Relaxed structures: F-43m DyNiSb(110) on Fm-3m KBr(100)

3 cells of DyNiSb(110) on 4 of KBr(100), with [001] along [001]; the film is strained by +4.0% and −1.9% in the plane and −0.1% along its normal. The learned potential PET-MAD placed the film on the substrate, for up to three pairs of terminations. DFT then relaxed up to 6 Å on each side of the interface, with the rest of the substrate held and the rest of the film rigid, and the same atoms of each slab alone.

The interface (24 Br, 30 Dy, 24 K, 30 Ni and 30 Sb atoms), relaxed in r2SCAN+rVV10:
138
Lattice="4.6282 4.6282 0 -9.2563 9.2563 0 0 0 53.76" pbc="T T F"
K -2.313 2.314 7.188
K 2.315 2.314 7.188
Br 0 4.626 7.171
K -6.941 6.942 7.188
K -2.313 6.942 7.188
Br -4.628 9.254 7.171
Br 0 9.254 7.171
Br -4.628 13.882 7.171
K -4.617 4.636 10.442
K 0.012 4.636 10.442
K -9.245 9.264 10.442
K -4.617 9.264 10.442
Br 2.309 2.313 10.452
Br -2.319 6.941 10.452
Br 2.309 6.941 10.452
Br -2.319 11.569 10.452
Br 0 0 13.722
K -2.314 2.314 13.722
K 2.314 2.314 13.722
Br -4.628 4.628 13.722
Br 0 4.628 13.722
K -6.942 6.942 13.722
K -2.314 6.942 13.722
Br -4.628 9.256 13.722
K 0 0 16.995
Br -2.314 2.314 16.995
Br 2.314 2.314 16.995
K -4.628 4.628 16.995
K 0 4.628 16.995
Br -6.942 6.942 16.995
Br -2.314 6.942 16.995
K -4.628 9.256 16.995
Br 0.115 0.126 20.142
K 2.433 2.442 20.187
Br -0.105 4.551 20.291
K 2.202 6.873 20.308
K -2.181 7.079 20.327
Br -4.706 9.164 20.278
K -2.384 11.473 20.288
Br -4.498 4.765 20.401
K -8.909 9.579 23.253
Br 2.744 2.743 23.381
K -5.161 9.122 23.535
Br -2.723 11.242 23.524
K -0.156 4.054 23.561
Br 1.949 6.512 23.56
K -4.004 5.295 23.846
Br -1.618 7.685 24.243
Dy 3.364 3.421 26.419
Dy 0.46 6.672 26.377
Dy -2.632 9.771 26.38
Sb 1.107 1.165 26.48
Sb -1.872 4.4 26.52
Sb -4.91 7.441 26.521
Ni 0.726 3.878 26.745
Ni -2.267 7.043 26.678
Ni -5.431 10.039 26.739
Ni 4.548 4.603 28.648
Sb -1.124 8.186 28.641
Dy -0.407 2.724 28.72
Sb 1.938 5.08 28.659
Dy -3.448 5.863 28.722
Ni 1.5 7.718 28.664
Dy -6.586 8.906 28.718
Ni -1.593 10.812 28.664
Sb -4.232 11.25 28.656
Sb 1.141 1.197 30.922
Dy 3.458 3.513 30.898
Ni 0.765 3.912 30.925
Sb -1.934 4.291 30.922
Dy 0.381 6.615 30.893
Ni -2.307 7.004 30.933
Sb -5.021 7.378 30.922
Dy -2.697 9.693 30.892
Ni -5.4 10.077 30.925
Ni -0.008 0.051 33.127
Dy -0.386 2.757 33.126
Ni -3.093 3.136 33.127
Sb 1.923 5.062 33.125
Dy -3.471 5.843 33.126
Ni -6.179 6.222 33.127
Sb -1.163 8.148 33.125
Dy -6.557 8.928 33.126
Sb -4.248 11.233 33.125
Sb 1.151 1.205 35.348
Dy 3.471 3.529 35.349
Ni 0.764 3.908 35.35
Sb -1.934 4.291 35.348
Dy 0.386 6.614 35.349
Ni -2.322 6.993 35.35
Sb -5.019 7.376 35.348
Dy -2.7 9.7 35.349
Ni -5.407 10.078 35.35
Ni -0.008 0.051 37.573
Dy -0.386 2.757 37.572
Ni -3.093 3.136 37.573
Sb 1.923 5.062 37.572
Dy -3.471 5.843 37.572
Ni -6.179 6.222 37.573
Sb -1.163 8.148 37.572
Dy -6.557 8.928 37.572
Sb -4.248 11.233 37.572
Sb 1.151 1.205 39.795
Dy 3.471 3.529 39.795
Ni 0.764 3.908 39.796
Sb -1.934 4.291 39.795
Dy 0.386 6.614 39.795
Ni -2.322 6.993 39.796
Sb -5.019 7.376 39.795
Dy -2.7 9.7 39.795
Ni -5.407 10.078 39.796
Ni -0.008 0.051 42.02
Dy -0.386 2.757 42.018
Ni -3.093 3.136 42.02
Sb 1.923 5.062 42.018
Dy -3.471 5.843 42.018
Ni -6.179 6.222 42.02
Sb -1.163 8.148 42.018
Dy -6.557 8.928 42.018
Sb -4.248 11.233 42.018
Sb 1.163 1.22 44.271
Dy 3.465 3.52 44.252
Ni 0.745 3.885 44.266
Sb -1.922 4.305 44.271
Dy 0.38 6.606 44.252
Ni -2.341 6.971 44.266
Sb -5.007 7.391 44.271
Dy -2.706 9.691 44.252
Ni -5.426 10.056 44.266
Ni -0.024 0.029 46.279
Ni -3.109 3.115 46.279
Ni -6.194 6.2 46.279
Dy -0.353 2.789 46.506
Dy -3.439 5.875 46.506
Dy -6.524 8.96 46.506
Sb 1.984 5.123 46.563
Sb -1.102 8.208 46.563
Sb -4.187 11.294 46.563

The strained slab of F-43m DyNiSb(110) alone (30 Dy, 30 Ni and 30 Sb atoms), relaxed in r2SCAN+rVV10:
90
Lattice="4.6282 4.6282 0 -9.2563 9.2563 0 0 0 33.6" pbc="T T F"
Sb 1.212 1.267 6.742
Sb -1.873 4.352 6.742
Sb -4.959 7.438 6.742
Dy 3.49 3.546 6.817
Dy 0.404 6.631 6.817
Dy -2.681 9.716 6.817
Ni 0.771 3.911 7.056
Ni -2.314 6.997 7.056
Ni -5.4 10.082 7.056
Dy -0.394 2.746 9.023
Ni 4.57 4.625 9.013
Sb 1.942 5.082 9.015
Dy -3.48 5.832 9.023
Ni 1.484 7.71 9.014
Sb -1.143 8.168 9.015
Dy -6.565 8.917 9.023
Ni -1.601 10.796 9.013
Sb -4.229 11.253 9.015
Sb 1.152 1.208 11.249
Dy 3.467 3.522 11.242
Sb -1.933 4.294 11.249
Dy 0.382 6.607 11.242
Sb -5.019 7.379 11.249
Dy -2.703 9.693 11.242
Ni 0.771 3.912 11.263
Ni -2.314 6.997 11.263
Ni -5.4 10.082 11.263
Ni -0.007 0.051 13.465
Dy -0.385 2.757 13.464
Ni -3.093 3.136 13.465
Sb 1.923 5.062 13.463
Dy -3.471 5.843 13.464
Ni -6.178 6.222 13.465
Sb -1.162 8.148 13.463
Dy -6.556 8.928 13.464
Sb -4.247 11.233 13.463
Sb 1.152 1.206 15.687
Dy 3.472 3.529 15.687
Ni 0.764 3.908 15.688
Sb -1.933 4.291 15.687
Dy 0.386 6.614 15.687
Ni -2.321 6.993 15.688
Sb -5.019 7.376 15.687
Dy -2.699 9.7 15.687
Ni -5.407 10.079 15.688
Ni -0.007 0.051 17.911
Dy -0.385 2.757 17.91
Ni -3.093 3.136 17.911
Sb 1.923 5.062 17.91
Dy -3.471 5.843 17.91
Ni -6.178 6.222 17.911
Sb -1.162 8.148 17.91
Dy -6.556 8.928 17.91
Sb -4.247 11.233 17.91
Sb 1.152 1.206 20.133
Dy 3.472 3.529 20.134
Ni 0.764 3.908 20.134
Sb -1.933 4.291 20.133
Dy 0.386 6.614 20.134
Ni -2.321 6.993 20.134
Sb -5.019 7.376 20.133
Dy -2.699 9.7 20.134
Ni -5.407 10.079 20.134
Ni -0.007 0.051 22.358
Dy -0.385 2.757 22.357
Ni -3.093 3.136 22.358
Sb 1.923 5.062 22.356
Dy -3.471 5.843 22.357
Ni -6.178 6.222 22.358
Sb -1.162 8.148 22.356
Dy -6.556 8.928 22.357
Sb -4.247 11.233 22.356
Sb 1.164 1.22 24.609
Dy 3.466 3.52 24.59
Ni 0.745 3.885 24.604
Sb -1.921 4.305 24.609
Dy 0.38 6.606 24.59
Ni -2.34 6.971 24.604
Sb -5.007 7.391 24.609
Dy -2.705 9.691 24.59
Ni -5.426 10.056 24.604
Ni -0.023 0.03 26.617
Ni -3.108 3.115 26.617
Ni -6.194 6.2 26.617
Dy -0.353 2.789 26.844
Dy -3.438 5.875 26.844
Dy -6.523 8.96 26.844
Sb 1.984 5.123 26.901
Sb -1.101 8.208 26.901
Sb -4.187 11.294 26.901
